Relaxed structures from a DFT study of C at the coincidence interface of Ir(111) with Ti-terminated TiN(111)

They can include metastable forms and reference structures, such as a clean host or a free molecule. Learned potentials proposed many of the starting structures, and made any amorphous part.

A periodic cell (CIr96N39Ti52), relaxed in r2SCAN with the first 42 atoms held:
188
Lattice="10.8748 0 0 -5.4374 9.4178 0 5.4374 -3.1393 22.7769" pbc="T T T"
N 8.325 -2.415 18.509
N 11.258 -1.698 18.538
N 14.237 -1.001 18.509
N 6.295 -0.256 18.518
N 9.211 0.513 18.538
N 12.149 1.181 18.538
N 10.056 3.412 18.509
N 2.066 4.091 18.518
N 7.945 5.579 18.518
N -0.002 6.277 18.484
N 4.222 1.892 18.575
N 7.121 2.71 18.575
N 4.963 4.812 18.575
Ti 12.946 -2.128 19.702
Ti 5.066 -1.48 19.694
Ti 7.995 -0.733 19.702
Ti 10.873 -0.001 19.678
Ti 2.955 0.66 19.691
Ti 5.984 1.402 19.691
Ti 8.822 2.229 19.691
Ti 11.678 2.857 19.702
Ti 3.658 3.531 19.691
Ti 6.664 4.481 19.691
Ti 9.62 5.127 19.694
Ti 1.621 5.767 19.694
Ti 4.53 6.526 19.691
Ir 9.544 -0.803 21.832
Ir 12.232 -0.751 21.832
Ir 10.843 1.551 21.832
Ir -0.002 6.277 21.841
Ir 4.015 -0.765 21.875
Ir 6.721 -0.771 21.879
Ir 8.104 1.493 21.891
Ir 2.676 1.65 21.891
Ir 9.526 3.86 21.875
Ir 1.407 3.979 21.879
Ir 8.178 6.206 21.879
Ir 2.766 6.319 21.875
Ir 5.526 6.272 21.891
Ir 5.365 1.597 22.014
Ir 6.806 3.848 22.014
Ir 4.136 3.97 22.014
Ir -0.038 1.54 1.372
Ir 8.148 1.539 1.36
Ir 2.687 1.553 1.362
Ir 5.445 1.554 1.362
Ir -1.418 3.907 1.397
Ir 1.305 3.88 1.395
Ir 4.051 3.884 1.363
Ir 6.768 3.927 1.36
Ir 2.725 6.222 1.403
Ir -2.738 6.308 1.391
Ir -0.015 6.261 1.438
Ir 5.428 6.271 1.363
Ir -4.093 8.64 1.374
Ir 1.384 8.596 1.396
Ir 4.082 8.601 1.374
Ir -1.356 8.653 1.399
Ir 9.484 0.748 3.581
Ir 1.325 0.766 3.577
Ir 4.058 0.774 3.587
Ir 6.778 0.756 3.588
Ir -0.046 3.101 3.589
Ir 2.692 3.108 3.588
Ir 5.415 3.11 3.585
Ir 8.116 3.104 3.588
Ir -1.394 5.464 3.599
Ir 1.34 5.452 3.602
Ir 4.064 5.454 3.594
Ir 6.769 5.464 3.582
Ir -2.745 7.838 3.58
Ir -0.013 7.829 3.6
Ir 2.71 7.808 3.593
Ir 5.415 7.818 3.581
Ir 2.685 -0.05 5.773
Ir 5.424 -0.029 5.796
Ir 8.138 -0.033 5.806
Ir 10.839 -0.041 5.806
Ir 1.324 2.297 5.802
Ir 4.052 2.307 5.808
Ir 6.771 2.325 5.811
Ir 9.478 2.314 5.804
Ir 2.683 4.649 5.801
Ir -0.042 4.657 5.791
Ir 5.397 4.674 5.812
Ir 8.105 4.681 5.8
Ir -1.411 7.041 5.766
Ir 1.331 7.021 5.794
Ir 4.043 7.021 5.815
Ir 6.75 7.036 5.787
Ir -0.061 6.224 7.94
Ir 9.487 -0.851 8.038
Ir 4.076 -0.81 7.982
Ir 6.796 -0.833 7.993
Ir 12.204 -0.814 8.022
Ir 2.696 1.5 7.98
Ir 5.423 1.532 8.016
Ir 8.109 1.533 8.038
Ir 10.816 1.518 8.03
Ir 1.3 3.838 7.99
Ir 4.041 3.849 8.004
Ir 6.736 3.892 8.024
Ir 9.435 3.89 7.998
Ir 2.67 6.195 7.991
Ir 5.379 6.219 8.035
Ir 8.084 6.27 7.981
Ir -1.443 5.499 10.142
Ir 0.001 7.76 10.143
Ir 2.686 2.863 10.241
Ir 1.162 5.448 10.16
Ir 1.274 0.712 10.322
Ir 4.146 0.683 10.31
Ir 6.81 0.693 10.309
Ir 8.087 3.149 10.305
Ir 10.71 3.06 10.295
Ir 4.014 5.402 10.32
Ir 6.73 5.501 10.299
Ir 2.691 7.748 10.29
Ir -2.712 7.861 10.265
Ir 9.471 0.69 10.364
Ir 5.425 3.07 10.355
Ir 5.411 7.795 10.352
C 2.425 4.461 11.277
Ti 4.925 -1.369 12.494
Ti 7.949 -0.644 12.508
Ti 10.89 0.024 12.507
Ti 2.889 0.763 12.474
Ti 5.825 1.49 12.498
Ti 8.839 2.151 12.491
Ti 0.95 2.959 12.467
Ti 6.704 4.291 12.499
Ti 9.675 4.983 12.502
Ti 4.667 6.585 12.516
Ti 7.497 7.2 12.493
Ti 3.83 3.674 12.56
Ti 1.796 5.908 12.585
N 6.662 -1.844 13.645
N 12.553 -0.496 13.64
N 10.518 1.728 13.641
N 0.488 4.628 13.643
N -1.669 6.739 13.604
N 9.62 -1.168 13.658
N 4.588 0.28 13.674
N 7.531 1.021 13.675
N 2.557 2.441 13.686
N 5.469 3.157 13.725
N 8.392 3.86 13.66
N 3.394 5.357 13.732
N 6.274 6.015 13.685
Ti 3.341 -0.959 14.846
Ti 7.96 5.559 14.84
Ti 0.003 6.313 14.829
Ti 11.295 -1.677 14.875
Ti 6.279 -0.21 14.858
Ti 9.22 0.514 14.869
Ti 12.156 1.216 14.863
Ti 4.205 1.939 14.869
Ti 7.135 2.682 14.867
Ti 10.065 3.388 14.864
Ti 2.113 4.126 14.9
Ti 5.042 4.845 14.896
Ti 2.944 7.061 14.891
N 12.967 -2.174 16.088
N 5.02 -1.437 16.079
N 7.948 -0.691 16.097
N 10.886 0.013 16.094
N 2.941 0.72 16.099
N 5.868 1.469 16.119
N 8.805 2.195 16.101
N 11.732 2.903 16.094
N 3.778 3.624 16.125
N 6.701 4.357 16.118
N 9.632 5.081 16.076
N 1.676 5.816 16.091
N 4.599 6.533 16.108
Ti 6.687 -1.924 17.332
Ti 9.614 -1.192 17.321
Ti 12.55 -0.495 17.318
Ti 4.611 0.235 17.343
Ti 7.549 0.982 17.333
Ti 10.477 1.703 17.315
Ti 2.514 2.397 17.337
Ti 8.368 3.883 17.342
Ti 0.426 4.594 17.334
Ti 6.264 6.051 17.337
Ti 9.199 6.756 17.327
Ti 5.438 3.141 17.383
Ti 3.337 5.312 17.353

A periodic cell (CIr96N39Ti52), relaxed in r2SCAN with the first 42 atoms held:
188
Lattice="10.8748 0 0 -5.4374 9.4178 0 5.4374 -3.1393 22.7769" pbc="T T T"
N 8.325 -2.415 18.509
N 11.258 -1.698 18.538
N 14.237 -1.001 18.509
N 6.295 -0.256 18.518
N 9.211 0.513 18.538
N 12.149 1.181 18.538
N 10.056 3.412 18.509
N 2.066 4.091 18.518
N 7.945 5.579 18.518
N -0.002 6.277 18.484
N 4.222 1.892 18.575
N 7.121 2.71 18.575
N 4.963 4.812 18.575
Ti 12.946 -2.128 19.702
Ti 5.066 -1.48 19.694
Ti 7.995 -0.733 19.702
Ti 10.873 -0.001 19.678
Ti 2.955 0.66 19.691
Ti 5.984 1.402 19.691
Ti 8.822 2.229 19.691
Ti 11.678 2.857 19.702
Ti 3.658 3.531 19.691
Ti 6.664 4.481 19.691
Ti 9.62 5.127 19.694
Ti 1.621 5.767 19.694
Ti 4.53 6.526 19.691
Ir 9.544 -0.803 21.832
Ir 12.232 -0.751 21.832
Ir 10.843 1.551 21.832
Ir -0.002 6.277 21.841
Ir 4.015 -0.765 21.875
Ir 6.721 -0.771 21.879
Ir 8.104 1.493 21.891
Ir 2.676 1.65 21.891
Ir 9.526 3.86 21.875
Ir 1.407 3.979 21.879
Ir 8.178 6.206 21.879
Ir 2.766 6.319 21.875
Ir 5.526 6.272 21.891
Ir 5.365 1.597 22.014
Ir 6.806 3.848 22.014
Ir 4.136 3.97 22.014
Ir -0.024 1.562 1.374
Ir 2.701 1.573 1.361
Ir 5.46 1.575 1.355
Ir 8.161 1.559 1.357
Ir -1.406 3.926 1.398
Ir 1.319 3.901 1.394
Ir 4.066 3.905 1.359
Ir 6.78 3.947 1.355
Ir 2.739 6.244 1.4
Ir -2.724 6.329 1.395
Ir -0.001 6.281 1.437
Ir 5.443 6.295 1.363
Ir 1.399 8.615 1.392
Ir 4.097 8.622 1.373
Ir -4.079 8.662 1.372
Ir -1.341 8.673 1.4
Ir 1.354 0.8 3.578
Ir 4.082 0.808 3.585
Ir 6.8 0.793 3.575
Ir 9.508 0.784 3.578
Ir -0.022 3.138 3.59
Ir 2.715 3.144 3.586
Ir 5.438 3.144 3.573
Ir 8.135 3.138 3.58
Ir -1.373 5.502 3.601
Ir 1.362 5.487 3.6
Ir 4.088 5.487 3.59
Ir 6.794 5.501 3.584
Ir 2.733 7.841 3.589
Ir -2.718 7.875 3.588
Ir 0.008 7.864 3.6
Ir 5.443 7.854 3.579
Ir 2.727 0.017 5.793
Ir 5.459 0.019 5.791
Ir 8.168 0.013 5.797
Ir 10.87 0.012 5.792
Ir 1.354 2.35 5.8
Ir 4.082 2.357 5.807
Ir 6.797 2.369 5.802
Ir 9.504 2.367 5.794
Ir -0.01 4.708 5.79
Ir 2.717 4.697 5.8
Ir 5.429 4.712 5.802
Ir 8.139 4.725 5.796
Ir -1.363 7.085 5.788
Ir 1.37 7.069 5.789
Ir 4.078 7.066 5.801
Ir 6.784 7.079 5.789
Ir 6.836 -0.77 7.987
Ir 9.521 -0.792 8.019
Ir 12.241 -0.754 7.965
Ir 4.121 -0.741 7.995
Ir 2.734 1.59 8.026
Ir 5.457 1.59 8.016
Ir 8.147 1.591 8.027
Ir 10.838 1.586 8.018
Ir 1.335 3.908 7.989
Ir 4.082 3.914 8.016
Ir 6.776 3.945 8.015
Ir 9.474 3.951 7.992
Ir 2.719 6.245 7.991
Ir 0.001 6.29 7.952
Ir 5.43 6.272 8.029
Ir 8.136 6.313 7.977
Ir 1.329 0.932 10.235
Ir 1.302 5.471 10.155
Ir -1.363 5.559 10.161
Ir 0.077 7.835 10.171
Ir 5.395 7.843 10.241
Ir -2.594 7.86 10.176
Ir 4.158 0.8 10.338
Ir 6.85 0.774 10.3
Ir 2.68 3.144 10.303
Ir -0.096 3.171 10.306
Ir 5.437 3.151 10.343
Ir 8.132 3.213 10.298
Ir 4.033 5.46 10.304
Ir 6.799 5.543 10.324
Ir 2.741 7.784 10.289
Ir 9.487 0.778 10.366
C 12.331 -0.712 11.252
Ti 4.895 -1.422 12.506
Ti 7.912 -0.669 12.497
Ti 2.871 0.68 12.526
Ti 5.8 1.466 12.496
Ti 8.8 2.12 12.487
Ti 0.896 2.878 12.508
Ti 3.811 3.627 12.494
Ti 6.685 4.281 12.496
Ti 9.642 4.93 12.494
Ti 1.771 5.867 12.49
Ti 4.607 6.52 12.51
Ti 10.866 -0.027 12.572
Ti 7.469 7.2 12.583
N 0.467 4.591 13.612
N -1.686 6.697 13.621
N 1.211 7.512 13.612
N 9.586 -1.199 13.659
N 4.576 0.245 13.679
N 7.508 0.991 13.676
N 10.481 1.697 13.663
N 2.544 2.394 13.676
N 5.433 3.127 13.704
N 8.362 3.834 13.67
N 3.364 5.31 13.669
N 6.247 5.989 13.694
N 12.532 -0.508 13.809
Ti 6.259 -0.236 14.846
Ti 2.103 4.107 14.847
Ti 0.001 6.265 14.812
Ti 11.274 -1.708 14.898
Ti 3.341 -0.985 14.889
Ti 9.196 0.49 14.876
Ti 12.135 1.197 14.898
Ti 4.184 1.919 14.868
Ti 7.11 2.657 14.86
Ti 10.045 3.372 14.861
Ti 5.011 4.817 14.867
Ti 7.941 5.532 14.857
Ti 2.919 7.015 14.857
N 12.954 -2.197 16.107
N 5.018 -1.46 16.082
N 7.935 -0.716 16.09
N 10.864 -0.003 16.112
N 2.935 0.71 16.114
N 5.858 1.448 16.116
N 8.787 2.182 16.103
N 11.724 2.896 16.093
N 3.763 3.611 16.116
N 6.684 4.338 16.117
N 9.623 5.065 16.079
N 1.668 5.793 16.078
N 4.577 6.511 16.109
Ti 6.681 -1.929 17.324
Ti 9.6 -1.202 17.328
Ti 12.544 -0.502 17.33
Ti 7.542 0.975 17.333
Ti 10.464 1.696 17.325
Ti 2.512 2.396 17.342
Ti 8.365 3.873 17.343
Ti 0.426 4.583 17.325
Ti 3.333 5.304 17.343
Ti 6.253 6.037 17.342
Ti 9.198 6.745 17.335
Ti 4.612 0.232 17.351
Ti 5.437 3.136 17.379

A periodic cell (CIr95N39Ti52), relaxed in r2SCAN with the first 42 atoms held:
187
Lattice="10.8748 0 0 -5.4374 9.4178 0 5.4374 -3.1393 22.7769" pbc="T T T"
N 8.325 -2.415 18.509
N 11.258 -1.698 18.538
N 14.237 -1.001 18.509
N 6.295 -0.256 18.518
N 9.211 0.513 18.538
N 12.149 1.181 18.538
N 10.056 3.412 18.509
N 2.066 4.091 18.518
N 7.945 5.579 18.518
N -0.002 6.277 18.484
N 4.222 1.892 18.575
N 7.121 2.71 18.575
N 4.963 4.812 18.575
Ti 12.946 -2.128 19.702
Ti 5.066 -1.48 19.694
Ti 7.995 -0.733 19.702
Ti 10.873 -0.001 19.678
Ti 2.955 0.66 19.691
Ti 5.984 1.402 19.691
Ti 8.822 2.229 19.691
Ti 11.678 2.857 19.702
Ti 3.658 3.531 19.691
Ti 6.664 4.481 19.691
Ti 9.62 5.127 19.694
Ti 1.621 5.767 19.694
Ti 4.53 6.526 19.691
Ir 9.544 -0.803 21.832
Ir 12.232 -0.751 21.832
Ir 10.843 1.551 21.832
Ir -0.002 6.277 21.841
Ir 4.015 -0.765 21.875
Ir 6.721 -0.771 21.879
Ir 8.104 1.493 21.891
Ir 2.676 1.65 21.891
Ir 9.526 3.86 21.875
Ir 1.407 3.979 21.879
Ir 8.178 6.206 21.879
Ir 2.766 6.319 21.875
Ir 5.526 6.272 21.891
Ir 5.365 1.597 22.014
Ir 6.806 3.848 22.014
Ir 4.136 3.97 22.014
Ir -0.03 1.556 1.382
Ir 2.696 1.566 1.367
Ir 5.452 1.567 1.367
Ir 8.155 1.554 1.369
Ir -1.412 3.919 1.407
Ir 1.312 3.895 1.403
Ir 4.058 3.898 1.367
Ir 6.776 3.94 1.368
Ir 2.733 6.236 1.407
Ir -2.727 6.32 1.402
Ir -0.009 6.274 1.444
Ir 5.436 6.286 1.37
Ir 1.392 8.609 1.399
Ir 4.09 8.616 1.38
Ir -4.087 8.654 1.381
Ir -1.348 8.666 1.406
Ir 1.341 0.786 3.589
Ir 4.069 0.794 3.601
Ir 6.788 0.778 3.594
Ir 9.496 0.772 3.591
Ir -0.028 3.126 3.61
Ir 2.704 3.13 3.598
Ir 5.423 3.133 3.592
Ir 8.123 3.13 3.603
Ir -1.382 5.501 3.612
Ir 1.356 5.476 3.611
Ir 4.077 5.477 3.601
Ir 6.779 5.49 3.594
Ir 2.724 7.83 3.601
Ir 5.431 7.841 3.593
Ir -2.731 7.864 3.596
Ir -0.002 7.853 3.606
Ir 2.705 -0.005 5.816
Ir 5.439 0.002 5.814
Ir 8.154 -0.001 5.815
Ir 10.856 -0.008 5.817
Ir 1.334 2.335 5.814
Ir 4.066 2.331 5.821
Ir 6.784 2.357 5.828
Ir 9.492 2.352 5.81
Ir -0.027 4.697 5.798
Ir 2.699 4.677 5.819
Ir 5.416 4.697 5.824
Ir 8.131 4.717 5.803
Ir -1.378 7.073 5.805
Ir 1.354 7.053 5.804
Ir 4.064 7.051 5.821
Ir 6.77 7.068 5.811
Ir 4.103 -0.765 8.021
Ir 6.806 -0.788 8.012
Ir 9.507 -0.817 8.044
Ir 12.238 -0.771 8.05
Ir 2.713 1.545 8.033
Ir 5.426 1.554 8.042
Ir 8.128 1.576 8.039
Ir 10.829 1.56 8.035
Ir 1.333 3.867 8.034
Ir 4.057 3.876 8.019
Ir 6.758 3.923 8.038
Ir 9.459 3.938 8.015
Ir 2.7 6.216 8.019
Ir -0.021 6.268 7.971
Ir 5.41 6.253 8.046
Ir 8.119 6.307 7.997
Ir 1.272 5.437 10.201
Ir -1.399 5.591 10.174
Ir 0.057 7.825 10.181
Ir 6.868 0.717 10.291
Ir 1.244 0.761 10.296
Ir 2.614 3.021 10.304
Ir -0.104 3.127 10.289
Ir 5.489 3.122 10.303
Ir 8.117 3.201 10.31
Ir 4.002 5.427 10.309
Ir 6.78 5.574 10.315
Ir 2.725 7.751 10.3
Ir -2.68 7.975 10.278
Ir 9.48 0.739 10.38
Ir 5.445 7.849 10.356
C 4.133 2.015 11.187
Ti 2.945 0.824 12.346
Ti 4.926 -1.468 12.501
Ti 7.932 -0.659 12.499
Ti 10.891 -0.007 12.512
Ti 5.779 1.483 12.454
Ti 8.806 2.129 12.494
Ti 0.896 2.904 12.501
Ti 3.829 3.682 12.534
Ti 6.707 4.304 12.497
Ti 9.659 4.938 12.492
Ti 1.784 5.88 12.51
Ti 4.644 6.554 12.488
Ti 7.503 7.212 12.488
N 9.607 -1.184 13.649
N 12.548 -0.505 13.63
N 4.579 0.245 13.594
N 10.501 1.697 13.645
N 0.475 4.603 13.625
N -1.69 6.703 13.613
N 1.232 7.524 13.621
N 7.516 1 13.673
N 2.546 2.416 13.675
N 5.446 3.144 13.697
N 8.371 3.842 13.668
N 3.371 5.342 13.694
N 6.266 6.012 13.678
Ti 3.329 -0.97 14.837
Ti 6.275 -0.231 14.84
Ti 7.952 5.548 14.841
Ti 0 6.277 14.817
Ti 11.278 -1.704 14.874
Ti 9.215 0.501 14.87
Ti 12.153 1.188 14.852
Ti 4.189 1.922 14.868
Ti 7.116 2.662 14.858
Ti 10.057 3.373 14.861
Ti 2.103 4.116 14.854
Ti 5.019 4.842 14.878
Ti 2.93 7.025 14.86
N 12.962 -2.182 16.082
N 5.015 -1.448 16.067
N 7.94 -0.706 16.087
N 10.884 0.002 16.087
N 2.939 0.71 16.086
N 5.859 1.451 16.105
N 8.791 2.184 16.098
N 11.731 2.892 16.083
N 3.77 3.615 16.111
N 6.691 4.346 16.11
N 9.626 5.07 16.077
N 1.672 5.801 16.08
N 4.588 6.523 16.105
Ti 6.684 -1.926 17.325
Ti 9.61 -1.197 17.314
Ti 12.552 -0.496 17.307
Ti 4.612 0.23 17.334
Ti 7.541 0.978 17.328
Ti 10.471 1.695 17.316
Ti 2.511 2.394 17.327
Ti 8.366 3.877 17.34
Ti 0.425 4.589 17.33
Ti 3.335 5.306 17.342
Ti 6.26 6.043 17.332
Ti 9.198 6.754 17.324
Ti 5.436 3.135 17.377

A slab (CIr96N39Ti52, net moment 6.1 μB), relaxed in r2SCAN with the first 42 atoms held:
188
Lattice="10.8748 0 0 -5.4374 9.4178 0 0 0 33.45" pbc="T T F"
N 9.21 0.513 12.511
N 1.273 1.18 12.511
N 4.221 1.892 12.548
N 7.12 2.71 12.548
N -0.82 3.412 12.482
N 2.065 4.091 12.491
N 4.962 4.812 12.548
N -2.931 5.579 12.491
N -0.003 6.277 12.458
N 2.887 7.002 12.482
N 5.82 7.72 12.511
N -2.076 8.417 12.482
N 0.857 9.162 12.491
Ti 2.953 0.66 13.664
Ti 5.983 1.402 13.664
Ti 8.821 2.228 13.664
Ti 0.802 2.857 13.676
Ti 3.657 3.531 13.664
Ti 6.663 4.481 13.664
Ti -1.256 5.127 13.667
Ti 1.619 5.767 13.667
Ti 4.529 6.525 13.664
Ti -3.367 7.29 13.676
Ti -0.372 7.937 13.667
Ti 2.556 8.684 13.676
Ti 5.435 9.417 13.651
Ir -0.034 1.551 15.805
Ir -1.351 3.859 15.848
Ir -0.003 6.277 15.814
Ir 2.764 6.319 15.848
Ir 4.106 8.614 15.805
Ir -4.081 8.667 15.805
Ir -1.423 8.653 15.848
Ir 8.103 1.493 15.865
Ir 2.675 1.649 15.865
Ir 1.406 3.979 15.853
Ir -2.698 6.206 15.853
Ir 5.525 6.271 15.865
Ir 1.283 8.647 15.853
Ir 5.364 1.596 15.988
Ir 6.804 3.847 15.988
Ir 4.135 3.97 15.988
C -0.003 6.278 5.312
Ti -1.19 5.133 6.404
Ti 1.581 5.821 6.405
Ti -0.402 7.877 6.405
Ti 2.93 0.709 6.512
Ti 5.85 1.428 6.514
Ti 8.79 2.18 6.511
Ti 0.836 2.891 6.51
Ti 3.746 3.632 6.515
Ti 6.707 4.353 6.515
Ti 4.582 6.522 6.511
Ti -3.356 7.244 6.511
Ti 2.511 8.699 6.509
Ti 5.431 9.417 6.501
N 4.593 0.253 7.609
N 7.527 0.966 7.612
N -0.418 1.691 7.613
N 2.507 2.411 7.611
N 5.435 3.138 7.606
N 8.354 3.851 7.608
N 0.415 4.59 7.615
N 3.357 5.309 7.608
N 6.269 6.036 7.611
N -1.674 6.758 7.615
N 1.25 7.484 7.615
N 4.176 8.211 7.613
N -3.769 8.93 7.612
Ti 9.198 0.488 8.82
Ti 1.258 1.203 8.82
Ti 4.176 1.95 8.831
Ti 7.093 2.642 8.831
Ti -0.859 3.382 8.817
Ti 2.099 4.107 8.816
Ti 5.035 4.822 8.831
Ti -2.933 5.541 8.816
Ti -0.003 6.277 8.839
Ti 2.932 6.984 8.817
Ti 5.847 7.722 8.82
Ti -2.083 8.466 8.817
Ti 0.825 9.183 8.816
N 2.929 0.717 10.066
N 5.854 1.45 10.075
N 8.783 2.179 10.066
N 0.839 2.898 10.056
N 3.763 3.618 10.076
N 6.686 4.345 10.075
N -1.259 5.069 10.054
N 1.671 5.793 10.054
N 4.59 6.517 10.066
N -3.35 7.238 10.056
N -0.421 7.968 10.054
N 2.502 8.695 10.056
N 5.434 9.416 10.065
Ti 4.615 0.231 11.31
Ti 7.547 0.976 11.312
Ti -0.407 1.695 11.297
Ti 2.506 2.389 11.313
Ti 8.361 3.881 11.309
Ti 0.422 4.585 11.305
Ti 3.327 5.301 11.309
Ti 6.25 6.048 11.313
Ti -1.681 6.755 11.305
Ti 1.25 7.491 11.305
Ti 4.167 8.218 11.297
Ti -3.769 8.917 11.297
Ti 5.434 3.138 11.351
Ir 1.344 0.803 18.116
Ir 9.502 0.763 18.116
Ir 0.006 3.152 18.119
Ir -1.343 5.479 18.135
Ir 1.357 5.517 18.135
Ir -2.714 7.833 18.119
Ir -0.025 7.837 18.135
Ir 2.699 7.848 18.119
Ir 5.457 7.848 18.115
Ir 4.033 0.783 18.156
Ir 6.756 0.759 18.152
Ir 5.434 3.138 18.193
Ir 8.176 3.102 18.156
Ir 2.713 3.184 18.151
Ir 4.094 5.53 18.155
Ir 6.834 5.472 18.152
Ir 8.152 0 20.343
Ir -1.349 2.342 20.345
Ir 1.36 2.354 20.343
Ir 0.008 4.705 20.344
Ir -1.369 7.054 20.344
Ir 1.354 7.072 20.345
Ir 4.08 7.079 20.346
Ir 6.795 7.06 20.343
Ir -2.737 9.411 20.346
Ir 5.435 9.417 20.334
Ir 6.797 2.344 20.364
Ir 4.067 2.356 20.364
Ir -2.708 4.693 20.354
Ir 2.723 4.726 20.354
Ir 5.443 4.714 20.364
Ir -0.021 9.413 20.354
Ir -0.001 1.566 22.577
Ir 2.713 1.566 22.578
Ir 5.435 1.566 22.578
Ir 8.158 1.566 22.578
Ir -1.359 3.921 22.571
Ir 1.357 3.922 22.57
Ir 4.074 3.924 22.578
Ir 6.797 3.923 22.578
Ir -2.721 6.278 22.571
Ir -0.002 6.277 22.564
Ir 2.717 6.28 22.571
Ir 5.435 6.282 22.578
Ir -4.083 8.632 22.577
Ir -1.365 8.631 22.571
Ir 1.358 8.632 22.57
Ir 4.078 8.634 22.577
Ir 1.357 0.782 24.787
Ir 4.075 0.782 24.783
Ir 6.795 0.782 24.783
Ir 9.515 0.783 24.787
Ir 0 3.138 24.783
Ir 2.716 3.139 24.782
Ir 5.436 3.138 24.784
Ir 8.157 3.137 24.783
Ir -1.359 5.491 24.779
Ir 1.357 5.495 24.779
Ir 4.076 5.495 24.783
Ir 6.796 5.493 24.783
Ir -2.721 7.845 24.782
Ir -0.004 7.846 24.779
Ir 2.715 7.848 24.783
Ir 5.435 7.848 24.787
Ir 8.154 0.001 26.956
Ir -1.359 2.353 26.956
Ir 1.361 2.353 26.956
Ir 4.077 2.352 26.954
Ir 6.796 2.353 26.954
Ir 0.001 4.707 26.952
Ir 2.719 4.708 26.953
Ir 5.436 4.707 26.954
Ir 8.156 4.706 26.953
Ir -1.361 7.06 26.952
Ir 1.358 7.063 26.952
Ir 4.076 7.063 26.956
Ir 6.794 7.06 26.956
Ir -2.72 9.415 26.956
Ir -0.002 9.416 26.953
Ir 5.436 9.417 26.958
